Relaxed structures: P6222 NbSi2(10-10) on Fd-3m Ge(110)

3 cells of NbSi2(10-10) on 4 of Ge(110), with [1-21-3] along [1-10]; the film is strained by −0.6% and −3.4% in the plane and +0.8% along its normal. The learned potential PET-MAD placed the film on the substrate, for up to three pairs of terminations. DFT then relaxed up to 6 Å on each side of the interface, with the rest of the substrate held and the rest of the film rigid, and the same atoms of each slab alone.

The interface (88 Ge, 8 H, 27 Nb and 54 Si atoms), relaxed in r2SCAN+rVV10:
177
Lattice="8.0016 0 0 0 11.316 0 0 0 48" pbc="T T F"
H 0.011 1.942 6.767
H 4.012 1.942 6.767
H 2.002 5.136 6.763
H 6.002 5.136 6.763
H 0.011 7.6 6.767
H 4.012 7.6 6.767
H 2.002 10.794 6.763
H 6.002 10.794 6.763
Ge 0.004 2.852 8.009
Ge 4.005 2.852 8.009
Ge 2.004 4.229 8.009
Ge 6.005 4.229 8.009
Ge 0.004 8.509 8.009
Ge 4.005 8.509 8.009
Ge 2.004 9.887 8.009
Ge 6.005 9.887 8.009
Ge 2.004 0.001 9.98
Ge 6.005 0.001 9.98
Ge 0.004 1.418 9.98
Ge 4.005 1.418 9.98
Ge 2.004 5.659 9.98
Ge 6.005 5.659 9.98
Ge 0.004 7.076 9.98
Ge 4.005 7.076 9.98
Ge 0.002 2.829 11.982
Ge 4.003 2.829 11.982
Ge 2.003 4.246 11.982
Ge 6.004 4.246 11.982
Ge 0.002 8.487 11.982
Ge 4.003 8.487 11.982
Ge 2.003 9.904 11.982
Ge 6.004 9.904 11.982
Ge 2 0 13.983
Ge 6.001 0 13.983
Ge 0 1.414 13.983
Ge 4.001 1.414 13.983
Ge 2 5.658 13.983
Ge 6.001 5.658 13.983
Ge 0 7.073 13.983
Ge 4.001 7.073 13.983
Ge 0 2.829 15.983
Ge 4.001 2.829 15.983
Ge 2 4.244 15.983
Ge 6.001 4.244 15.983
Ge 0 8.487 15.983
Ge 4.001 8.487 15.983
Ge 2 9.902 15.983
Ge 6.001 9.902 15.983
Ge 2 0 17.984
Ge 6.001 0 17.984
Ge 0 1.414 17.984
Ge 4.001 1.414 17.984
Ge 2 5.658 17.984
Ge 6.001 5.658 17.984
Ge 0 7.073 17.984
Ge 4.001 7.073 17.984
Ge 0 2.829 19.984
Ge 4.001 2.829 19.984
Ge 2 4.244 19.984
Ge 6.001 4.244 19.984
Ge 0 8.487 19.984
Ge 4.001 8.487 19.984
Ge 2 9.902 19.984
Ge 6.001 9.902 19.984
Ge 2 0 21.985
Ge 6.001 0 21.985
Ge 0 1.414 21.985
Ge 4.001 1.414 21.985
Ge 2 5.658 21.985
Ge 6.001 5.658 21.985
Ge 0 7.073 21.985
Ge 4.001 7.073 21.985
Ge 0.02 2.846 23.991
Ge 4.005 2.88 23.953
Ge 1.997 4.284 24.008
Ge 6.027 4.27 23.996
Ge 0 8.444 24.008
Ge 3.971 8.459 23.997
Ge 5.994 9.848 23.953
Ge 1.977 9.883 23.99
Ge 4.005 1.422 25.88
Ge 5.994 11.305 25.88
Ge 2.02 0.015 25.97
Ge 7.978 1.399 25.972
Ge 6.022 5.71 26.001
Ge 3.973 7.019 26.001
Ge 1.961 5.588 26.103
Ge 0.034 7.137 26.102
Ge 5.732 4.229 27.907
Ge 4.263 8.5 27.907
Ge 3.919 2.59 28.049
Ge 1.766 3.905 27.959
Ge 0.228 8.816 27.959
Ge 6.08 10.134 28.049
Ge 7.552 2.307 28.257
Ge 2.438 10.413 28.252
Nb 4.999 0.703 29.684
Nb 7.702 4.504 29.766
Nb 2.295 8.218 29.768
Si 5.263 4.877 30.296
Si 4.733 7.846 30.297
Si 7.401 0.491 30.364
Si 2.595 0.914 30.361
Si 2.112 4.263 30.399
Si 7.885 8.458 30.399
Si 6.331 2.622 30.968
Si 3.665 10.101 30.969
Si 0.998 6.361 31.052
Nb 0.817 2.291 31.721
Nb 3.867 2.905 31.741
Nb 6.13 9.816 31.742
Nb 1.178 10.429 31.722
Nb 3.46 6.053 31.761
Nb 6.537 6.669 31.761
Si 4.998 0.703 32.487
Si 7.671 4.465 32.52
Si 2.325 8.256 32.521
Si 7.415 0.355 33.152
Si 2.582 1.05 33.151
Si 2.084 4.125 33.171
Si 5.245 4.821 33.17
Si 4.751 7.9 33.171
Si 7.913 8.596 33.172
Nb 6.333 2.585 33.825
Nb 0.998 6.361 33.844
Nb 3.664 10.137 33.825
Si 0.813 2.302 34.452
Si 3.849 2.865 34.452
Si 3.476 6.086 34.472
Si 6.52 6.634 34.472
Si 6.147 9.855 34.452
Si 1.182 10.418 34.452
Si 4.999 0.702 35.158
Si 7.669 4.468 35.164
Si 2.329 8.253 35.164
Nb 7.454 0.379 35.908
Nb 2.543 1.024 35.907
Nb 2.12 4.151 35.908
Nb 5.21 4.797 35.907
Nb 4.787 7.923 35.908
Nb 7.877 8.569 35.907
Si 6.332 2.59 36.688
Si 0.998 6.362 36.688
Si 3.665 10.134 36.688
Si 0.745 2.25 37.329
Si 3.92 2.931 37.329
Si 3.412 6.022 37.329
Si 6.587 6.703 37.329
Si 6.079 9.794 37.329
Si 1.253 10.475 37.329
Nb 4.997 0.702 37.975
Nb 7.664 4.474 37.975
Nb 2.33 8.246 37.975
Si 7.492 0.447 38.612
Si 2.504 0.963 38.611
Si 2.158 4.219 38.612
Si 5.171 4.735 38.611
Si 4.825 7.991 38.612
Si 7.838 8.507 38.611
Si 6.333 2.59 39.442
Si 0.999 6.362 39.442
Si 3.666 10.134 39.442
Nb 0.835 2.292 40.041
Nb 3.825 2.885 40.041
Nb 3.502 6.064 40.041
Nb 6.493 6.657 40.041
Nb 6.169 9.836 40.041
Nb 1.158 10.429 40.041
Si 4.999 0.705 40.759
Si 7.666 4.477 40.759
Si 2.332 8.249 40.759
Si 2.663 0.744 41.243
Si 5.33 4.516 41.243
Si 7.997 8.288 41.243
Si 7.34 0.66 41.26
Si 2.006 4.432 41.26
Si 4.673 8.204 41.26

The strained slab of P6222 NbSi2(10-10) alone (27 Nb and 54 Si atoms), relaxed in r2SCAN+rVV10:
81
Lattice="8.0016 0 0 0 11.316 0 0 0 25.6" pbc="T T F"
Nb 4.997 0.702 7.09
Nb 7.665 4.474 7.09
Nb 2.33 8.246 7.09
Si 7.393 0.388 7.545
Si 2.601 1.015 7.545
Si 2.059 4.16 7.545
Si 5.269 4.787 7.545
Si 4.726 7.932 7.545
Si 7.936 8.559 7.545
Si 6.331 2.588 8.217
Si 0.997 6.36 8.217
Si 3.664 10.132 8.217
Nb 0.774 2.273 8.962
Nb 3.886 2.902 8.962
Nb 3.442 6.045 8.962
Nb 6.553 6.674 8.962
Nb 6.109 9.817 8.962
Nb 1.219 10.446 8.962
Si 4.997 0.702 9.758
Si 7.664 4.474 9.758
Si 2.33 8.246 9.758
Si 7.415 0.353 10.369
Si 2.58 1.051 10.369
Si 2.08 4.125 10.369
Si 5.247 4.823 10.369
Si 4.747 7.897 10.369
Si 7.914 8.595 10.369
Nb 6.33 2.588 11.072
Nb 0.996 6.36 11.072
Nb 3.663 10.132 11.072
Si 0.812 2.299 11.692
Si 3.846 2.875 11.692
Si 3.479 6.071 11.692
Si 6.513 6.647 11.692
Si 6.146 9.843 11.692
Si 1.179 10.419 11.692
Si 4.997 0.702 12.405
Si 7.664 4.474 12.405
Si 2.329 8.246 12.405
Nb 7.452 0.379 13.139
Nb 2.541 1.024 13.138
Nb 2.118 4.151 13.139
Nb 5.208 4.796 13.138
Nb 4.785 7.923 13.139
Nb 7.875 8.568 13.138
Si 6.33 2.589 13.919
Si 0.995 6.361 13.919
Si 3.663 10.133 13.919
Si 0.743 2.249 14.56
Si 3.918 2.93 14.559
Si 3.41 6.021 14.56
Si 6.585 6.702 14.559
Si 6.077 9.793 14.56
Si 1.251 10.474 14.559
Nb 4.995 0.702 15.206
Nb 7.662 4.474 15.206
Nb 2.328 8.246 15.206
Si 7.49 0.447 15.843
Si 2.502 0.962 15.841
Si 2.156 4.218 15.843
Si 5.169 4.734 15.841
Si 4.823 7.99 15.843
Si 7.836 8.506 15.841
Si 6.331 2.589 16.673
Si 0.997 6.361 16.673
Si 3.664 10.133 16.673
Nb 0.833 2.292 17.271
Nb 3.823 2.884 17.272
Nb 3.5 6.064 17.271
Nb 6.49 6.656 17.272
Nb 6.167 9.836 17.271
Nb 1.156 10.428 17.272
Si 4.997 0.704 17.99
Si 7.664 4.476 17.99
Si 2.33 8.248 17.99
Si 2.66 0.743 18.474
Si 7.338 0.659 18.49
Si 2.003 4.431 18.49
Si 5.327 4.515 18.474
Si 4.671 8.203 18.49
Si 7.995 8.287 18.474

The interface (88 Ge, 8 H, 27 Nb and 54 Si atoms), relaxed in r2SCAN+rVV10:
177
Lattice="8.0016 0 0 0 11.316 0 0 0 48" pbc="T T F"
H 0.011 1.942 6.588
H 4.012 1.942 6.588
H 2.002 5.136 6.585
H 6.002 5.136 6.585
H 0.011 7.6 6.588
H 4.012 7.6 6.588
H 2.002 10.794 6.585
H 6.002 10.794 6.585
Ge 0.004 2.852 7.83
Ge 4.005 2.852 7.83
Ge 2.004 4.229 7.83
Ge 6.005 4.229 7.83
Ge 0.004 8.509 7.83
Ge 4.005 8.509 7.83
Ge 2.004 9.887 7.83
Ge 6.005 9.887 7.83
Ge 2.004 0.001 9.802
Ge 6.005 0.001 9.802
Ge 0.004 1.418 9.801
Ge 4.005 1.418 9.801
Ge 2.004 5.659 9.802
Ge 6.005 5.659 9.802
Ge 0.004 7.076 9.801
Ge 4.005 7.076 9.801
Ge 0.002 2.829 11.804
Ge 4.003 2.829 11.804
Ge 2.003 4.246 11.804
Ge 6.004 4.246 11.804
Ge 0.002 8.487 11.804
Ge 4.003 8.487 11.804
Ge 2.003 9.904 11.804
Ge 6.004 9.904 11.804
Ge 2 0 13.804
Ge 6.001 0 13.804
Ge 0 1.414 13.804
Ge 4.001 1.414 13.804
Ge 2 5.658 13.804
Ge 6.001 5.658 13.804
Ge 0 7.073 13.804
Ge 4.001 7.073 13.804
Ge 0 2.829 15.805
Ge 4.001 2.829 15.805
Ge 2 4.244 15.805
Ge 6.001 4.244 15.805
Ge 0 8.487 15.805
Ge 4.001 8.487 15.805
Ge 2 9.902 15.805
Ge 6.001 9.902 15.805
Ge 2 0 17.805
Ge 6.001 0 17.805
Ge 0 1.414 17.805
Ge 4.001 1.414 17.805
Ge 2 5.658 17.805
Ge 6.001 5.658 17.805
Ge 0 7.073 17.805
Ge 4.001 7.073 17.805
Ge 0 2.829 19.806
Ge 4.001 2.829 19.806
Ge 2 4.244 19.806
Ge 6.001 4.244 19.806
Ge 0 8.487 19.806
Ge 4.001 8.487 19.806
Ge 2 9.902 19.806
Ge 6.001 9.902 19.806
Ge 2 0 21.806
Ge 6.001 0 21.806
Ge 0 1.414 21.806
Ge 4.001 1.414 21.806
Ge 2 5.658 21.806
Ge 6.001 5.658 21.806
Ge 0 7.073 21.806
Ge 4.001 7.073 21.806
Ge 4.013 2.885 23.753
Ge 7.995 2.86 23.769
Ge 1.992 4.271 23.807
Ge 6.016 4.29 23.816
Ge 3.983 8.446 23.814
Ge 7.981 8.445 23.835
Ge 1.983 9.858 23.814
Ge 5.985 9.864 23.833
Ge 3.998 1.397 25.651
Ge 7.998 1.368 25.679
Ge 2.005 0.022 25.757
Ge 3.988 7.021 25.821
Ge 5.994 11.314 25.813
Ge 1.959 5.614 25.867
Ge 6.002 5.635 25.88
Ge 8 7.106 25.912
Ge 3.997 8.705 27.57
Ge 5.895 4.03 27.741
Ge 3.869 2.567 27.753
Ge 7.871 2.567 27.764
Ge 1.882 4.071 27.789
Ge 0.065 8.754 27.769
Ge 6.008 10.143 28.046
Ge 2.119 10.209 27.959
Si 3.676 1.044 29.681
Si 7.292 1.49 29.896
Si 4.453 8.781 29.895
Si 6.214 4.664 29.995
Si 1.891 5.091 29.956
Si 0.801 8.364 30.012
Si 5.377 6.762 30.687
Si 0.068 10.611 30.654
Si 2.726 2.969 30.751
Nb 5.566 10.951 31.022
Nb 2.53 10.203 31.101
Nb 5.232 2.648 31.344
Nb 7.865 6.375 31.331
Nb 2.86 7.123 31.287
Nb 0.248 3.398 31.364
Si 1.38 1.116 31.945
Si 4.055 4.885 31.898
Si 6.738 8.694 31.88
Si 3.812 0.753 32.645
Si 4.301 9.052 32.646
Si 6.995 1.483 32.717
Si 1.673 5.24 32.746
Si 1.118 8.311 32.717
Si 6.439 4.536 32.756
Nb 2.729 2.989 33.409
Nb 5.391 6.806 33.362
Nb 0.054 10.557 33.356
Si 5.201 2.715 34
Si 0.25 3.292 34.011
Si 7.864 6.498 34
Si 2.914 7.07 33.983
Si 2.533 10.273 33.965
Si 5.582 10.838 33.97
Si 1.388 1.11 34.678
Si 4.06 4.904 34.675
Si 6.726 8.675 34.673
Nb 3.846 0.802 35.443
Nb 6.937 1.447 35.443
Nb 6.514 4.574 35.443
Nb 1.603 5.219 35.443
Nb 1.179 8.346 35.443
Nb 4.27 8.991 35.443
Si 2.725 3.013 36.202
Si 5.392 6.785 36.202
Si 0.058 10.557 36.202
Si 5.146 2.653 36.877
Si 0.306 3.373 36.879
Si 7.813 6.425 36.877
Si 2.973 7.145 36.879
Si 2.479 10.197 36.877
Si 5.64 10.917 36.879
Nb 1.39 1.125 37.502
Nb 4.057 4.897 37.502
Nb 6.724 8.669 37.502
Si 3.848 0.845 38.195
Si 6.933 1.408 38.199
Si 6.515 4.617 38.195
Si 1.598 5.18 38.199
Si 1.181 8.389 38.195
Si 4.266 8.952 38.199
Si 2.721 3.012 38.819
Si 5.388 6.784 38.819
Si 0.054 10.556 38.819
Nb 5.168 2.674 39.586
Nb 0.273 3.349 39.59
Nb 7.835 6.446 39.586
Nb 2.94 7.121 39.59
Nb 2.501 10.218 39.586
Nb 5.607 10.893 39.59
Si 1.386 1.129 40.362
Si 4.053 4.901 40.362
Si 6.721 8.673 40.362
Si 3.864 0.832 41.086
Si 6.916 1.42 41.098
Si 6.531 4.604 41.086
Si 1.582 5.192 41.098
Si 1.196 8.376 41.086
Si 4.249 8.964 41.098
Nb 2.724 3.013 41.472
Nb 5.391 6.785 41.472
Nb 0.057 10.557 41.472

The strained slab of P6222 NbSi2(10-10) alone (27 Nb and 54 Si atoms), relaxed in r2SCAN+rVV10:
81
Lattice="8.0016 0 0 0 11.316 0 0 0 25.6" pbc="T T F"
Si 3.535 0.83 7.063
Si 7.207 1.363 7.061
Si 6.202 4.602 7.063
Si 1.872 5.136 7.061
Si 0.868 8.374 7.063
Si 4.539 8.908 7.061
Si 2.704 2.983 7.644
Si 5.371 6.755 7.644
Si 0.037 10.527 7.644
Nb 5.154 2.614 8.281
Nb 0.253 3.352 8.282
Nb 7.822 6.386 8.281
Nb 2.92 7.124 8.282
Nb 2.487 10.158 8.281
Nb 5.587 10.896 8.282
Si 1.371 1.097 8.952
Si 4.038 4.869 8.952
Si 6.705 8.641 8.952
Si 3.767 0.739 9.694
Si 6.974 1.455 9.693
Si 6.434 4.511 9.694
Si 1.64 5.227 9.693
Si 1.1 8.283 9.694
Si 4.307 8.999 9.693
Nb 2.704 2.984 10.396
Nb 5.371 6.756 10.396
Nb 0.037 10.528 10.396
Si 5.178 2.701 10.998
Si 0.231 3.267 10.999
Si 7.845 6.473 10.998
Si 2.898 7.039 10.999
Si 2.51 10.245 10.998
Si 5.565 10.811 10.999
Si 1.371 1.098 11.7
Si 4.038 4.87 11.7
Si 6.705 8.642 11.7
Nb 3.826 0.776 12.457
Nb 6.917 1.421 12.457
Nb 6.494 4.548 12.457
Nb 1.582 5.193 12.457
Nb 1.159 8.319 12.457
Nb 4.25 8.965 12.457
Si 2.705 2.987 13.216
Si 5.372 6.759 13.216
Si 0.038 10.531 13.216
Si 5.126 2.627 13.891
Si 0.285 3.347 13.893
Si 7.793 6.399 13.891
Si 2.953 7.119 13.893
Si 2.458 10.171 13.891
Si 5.62 10.891 13.893
Nb 1.37 1.099 14.516
Nb 4.037 4.871 14.516
Nb 6.704 8.643 14.516
Si 3.828 0.819 15.209
Si 6.913 1.381 15.213
Si 6.495 4.591 15.209
Si 1.578 5.153 15.213
Si 1.161 8.363 15.209
Si 4.245 8.925 15.213
Si 2.701 2.986 15.833
Si 5.368 6.758 15.833
Si 0.034 10.53 15.833
Nb 5.148 2.648 16.6
Nb 0.253 3.323 16.604
Nb 7.815 6.42 16.6
Nb 2.92 7.095 16.604
Nb 2.481 10.192 16.6
Nb 5.587 10.867 16.604
Si 1.366 1.102 17.376
Si 4.033 4.874 17.376
Si 6.7 8.646 17.376
Si 3.843 0.805 18.1
Si 6.896 1.394 18.113
Si 6.511 4.577 18.1
Si 1.562 5.166 18.113
Si 1.176 8.349 18.1
Si 4.229 8.938 18.113
Nb 2.704 2.986 18.486
Nb 5.371 6.758 18.486
Nb 0.037 10.53 18.486

The interface (88 Ge, 8 H, 27 Nb and 54 Si atoms), relaxed in r2SCAN+rVV10:
177
Lattice="8.0016 0 0 0 11.316 0 0 0 48" pbc="T T F"
H 0.011 1.942 6.714
H 4.012 1.942 6.714
H 2.002 5.136 6.711
H 6.002 5.136 6.711
H 0.011 7.6 6.714
H 4.012 7.6 6.714
H 2.002 10.794 6.711
H 6.002 10.794 6.711
Ge 0.004 2.852 7.956
Ge 4.005 2.852 7.956
Ge 2.004 4.229 7.956
Ge 6.005 4.229 7.956
Ge 0.004 8.509 7.956
Ge 4.005 8.509 7.956
Ge 2.004 9.887 7.956
Ge 6.005 9.887 7.956
Ge 2.004 0.001 9.928
Ge 6.005 0.001 9.928
Ge 0.004 1.418 9.927
Ge 4.005 1.418 9.927
Ge 2.004 5.659 9.928
Ge 6.005 5.659 9.928
Ge 0.004 7.076 9.927
Ge 4.005 7.076 9.927
Ge 0.002 2.829 11.93
Ge 4.003 2.829 11.93
Ge 2.003 4.246 11.93
Ge 6.004 4.246 11.93
Ge 0.002 8.487 11.93
Ge 4.003 8.487 11.93
Ge 2.003 9.904 11.93
Ge 6.004 9.904 11.93
Ge 2 0 13.931
Ge 6.001 0 13.931
Ge 0 1.414 13.931
Ge 4.001 1.414 13.931
Ge 2 5.658 13.931
Ge 6.001 5.658 13.931
Ge 0 7.073 13.931
Ge 4.001 7.073 13.931
Ge 0 2.829 15.931
Ge 4.001 2.829 15.931
Ge 2 4.244 15.931
Ge 6.001 4.244 15.931
Ge 0 8.487 15.931
Ge 4.001 8.487 15.931
Ge 2 9.902 15.931
Ge 6.001 9.902 15.931
Ge 2 0 17.931
Ge 6.001 0 17.931
Ge 0 1.414 17.931
Ge 4.001 1.414 17.931
Ge 2 5.658 17.931
Ge 6.001 5.658 17.931
Ge 0 7.073 17.931
Ge 4.001 7.073 17.931
Ge 0 2.829 19.932
Ge 4.001 2.829 19.932
Ge 2 4.244 19.932
Ge 6.001 4.244 19.932
Ge 0 8.487 19.932
Ge 4.001 8.487 19.932
Ge 2 9.902 19.932
Ge 6.001 9.902 19.932
Ge 2 0 21.932
Ge 6.001 0 21.932
Ge 0 1.414 21.932
Ge 4.001 1.414 21.932
Ge 2 5.658 21.932
Ge 6.001 5.658 21.932
Ge 0 7.073 21.932
Ge 4.001 7.073 21.932
Ge 7.996 2.845 23.938
Ge 6.007 4.227 23.939
Ge 0.003 8.493 23.9
Ge 4.011 8.482 23.915
Ge 1.99 9.907 23.915
Ge 5.998 9.895 23.901
Ge 4 2.824 23.975
Ge 2.002 4.247 23.974
Ge 5.964 0.04 25.848
Ge 1.905 0.121 25.817
Ge 0.037 7.034 25.848
Ge 4.096 6.952 25.817
Ge 3.943 1.437 26.017
Ge 7.893 1.514 26.003
Ge 2.058 5.636 26.015
Ge 6.11 5.558 26.003
Ge 3.96 8.465 27.665
Ge 2.038 9.923 27.664
Ge 0.04 8.515 27.772
Ge 5.957 9.874 27.772
Ge 3.33 2.346 28.261
Ge 2.666 4.726 28.26
Ge 7.687 2.116 28.475
Ge 6.311 4.953 28.475
Si 5.444 2.767 29.479
Si 0.552 4.303 29.479
Si 0.686 7.208 29.684
Si 3.148 7.514 29.715
Si 2.847 10.874 29.716
Si 5.308 11.18 29.684
Nb 1.605 1.729 30.3
Nb 4.389 5.343 30.3
Nb 6.997 9.194 30.366
Si 4.012 1.394 31.137
Si 7.231 1.873 31.106
Si 6.766 5.199 31.105
Si 1.982 5.678 31.136
Si 1.484 8.989 31.057
Si 4.51 9.399 31.058
Si 2.997 3.536 31.6
Si 5.653 7.302 31.568
Si 0.34 11.086 31.57
Nb 5.46 3.205 32.316
Nb 0.534 3.867 32.317
Nb 5.867 0.052 32.353
Nb 0.126 7.021 32.351
Nb 3.223 7.638 32.431
Nb 2.77 10.75 32.431
Si 1.649 1.657 33.133
Si 4.344 5.415 33.133
Si 6.997 9.194 33.15
Si 4.102 1.296 33.844
Si 7.226 2.006 33.822
Si 6.769 5.066 33.822
Si 1.891 5.777 33.844
Si 1.428 8.839 33.853
Si 4.565 9.549 33.854
Nb 2.996 3.536 34.443
Nb 5.661 7.306 34.465
Nb 0.331 11.081 34.465
Si 5.859 0.04 35.147
Si 5.47 3.26 35.147
Si 0.524 3.812 35.147
Si 0.136 7.032 35.147
Si 3.191 7.584 35.147
Si 2.803 10.804 35.147
Si 1.662 1.648 35.817
Si 4.329 5.42 35.817
Si 6.996 9.192 35.817
Nb 4.122 1.328 36.559
Nb 7.204 1.974 36.559
Nb 6.789 5.1 36.559
Nb 1.869 5.746 36.559
Nb 1.454 8.872 36.559
Nb 4.537 9.518 36.559
Si 2.995 3.538 37.346
Si 5.662 7.31 37.346
Si 0.328 11.082 37.346
Si 5.895 0.134 38.025
Si 5.433 3.173 38.026
Si 0.561 3.906 38.025
Si 0.098 6.945 38.026
Si 3.228 7.678 38.025
Si 2.766 10.717 38.026
Nb 1.659 1.651 38.591
Nb 4.326 5.423 38.591
Nb 6.993 9.195 38.591
Si 4.106 1.398 39.38
Si 7.215 1.906 39.38
Si 6.773 5.17 39.38
Si 1.88 5.678 39.38
Si 1.438 8.942 39.38
Si 4.548 9.45 39.38
Si 2.997 3.543 39.969
Si 5.665 7.315 39.969
Si 0.33 11.087 39.969
Nb 5.829 0.058 40.684
Nb 5.493 3.242 40.684
Nb 0.495 3.83 40.684
Nb 0.159 7.014 40.684
Nb 3.162 7.602 40.684
Nb 2.826 10.786 40.684
Si 1.709 1.677 41.355
Si 4.377 5.449 41.355
Si 7.044 9.221 41.355

The strained slab of P6222 NbSi2(10-10) alone (27 Nb and 54 Si atoms), relaxed in r2SCAN+rVV10:
81
Lattice="8.0016 0 0 0 11.316 0 0 0 25.6" pbc="T T F"
Si 7.995 3.366 6.74
Si 2.661 7.138 6.74
Si 5.328 10.91 6.74
Si 5.502 3.284 6.952
Si 0.168 7.056 6.952
Si 2.835 10.828 6.952
Nb 1.669 1.656 7.701
Nb 4.336 5.428 7.701
Nb 7.004 9.2 7.701
Si 4.231 1.377 8.065
Si 6.898 5.149 8.065
Si 1.563 8.921 8.065
Si 7.247 1.884 8.457
Si 1.913 5.656 8.457
Si 4.58 9.428 8.457
Si 3.005 3.517 8.903
Si 5.672 7.289 8.903
Si 0.338 11.061 8.903
Nb 5.851 0.076 9.692
Nb 5.46 3.219 9.71
Nb 0.516 3.848 9.692
Nb 0.126 6.991 9.71
Nb 3.183 7.62 9.692
Nb 2.793 10.763 9.71
Si 1.663 1.647 10.441
Si 4.33 5.419 10.441
Si 6.997 9.191 10.441
Si 4.092 1.296 11.133
Si 6.759 5.068 11.133
Si 1.425 8.84 11.133
Si 7.23 1.998 11.162
Si 1.895 5.77 11.162
Si 4.562 9.542 11.162
Nb 2.998 3.533 11.765
Nb 5.665 7.305 11.765
Nb 0.331 11.077 11.765
Si 5.855 0.039 12.461
Si 5.467 3.258 12.461
Si 0.521 3.811 12.461
Si 0.132 7.03 12.461
Si 3.188 7.583 12.461
Si 2.8 10.802 12.461
Si 1.659 1.647 13.131
Si 4.326 5.418 13.131
Si 6.993 9.191 13.131
Nb 4.119 1.326 13.873
Nb 7.201 1.972 13.873
Nb 6.786 5.098 13.873
Nb 1.866 5.744 13.873
Nb 1.451 8.87 13.873
Nb 4.534 9.516 13.873
Si 2.992 3.536 14.66
Si 5.659 7.308 14.66
Si 0.324 11.08 14.66
Si 5.892 0.132 15.339
Si 5.43 3.171 15.34
Si 0.557 3.904 15.339
Si 0.095 6.943 15.34
Si 3.225 7.676 15.339
Si 2.762 10.715 15.34
Nb 1.656 1.649 15.905
Nb 4.323 5.421 15.905
Nb 6.99 9.193 15.905
Si 4.103 1.397 16.694
Si 7.212 1.904 16.694
Si 6.77 5.169 16.694
Si 1.877 5.676 16.694
Si 1.435 8.941 16.694
Si 4.544 9.448 16.694
Si 2.994 3.541 17.283
Si 5.661 7.313 17.283
Si 0.327 11.085 17.283
Nb 5.826 0.056 17.999
Nb 5.49 3.241 17.998
Nb 0.491 3.828 17.999
Nb 0.156 7.013 17.998
Nb 3.159 7.6 17.999
Nb 2.823 10.784 17.998
Si 1.706 1.676 18.669
Si 4.373 5.448 18.669
Si 7.04 9.22 18.669
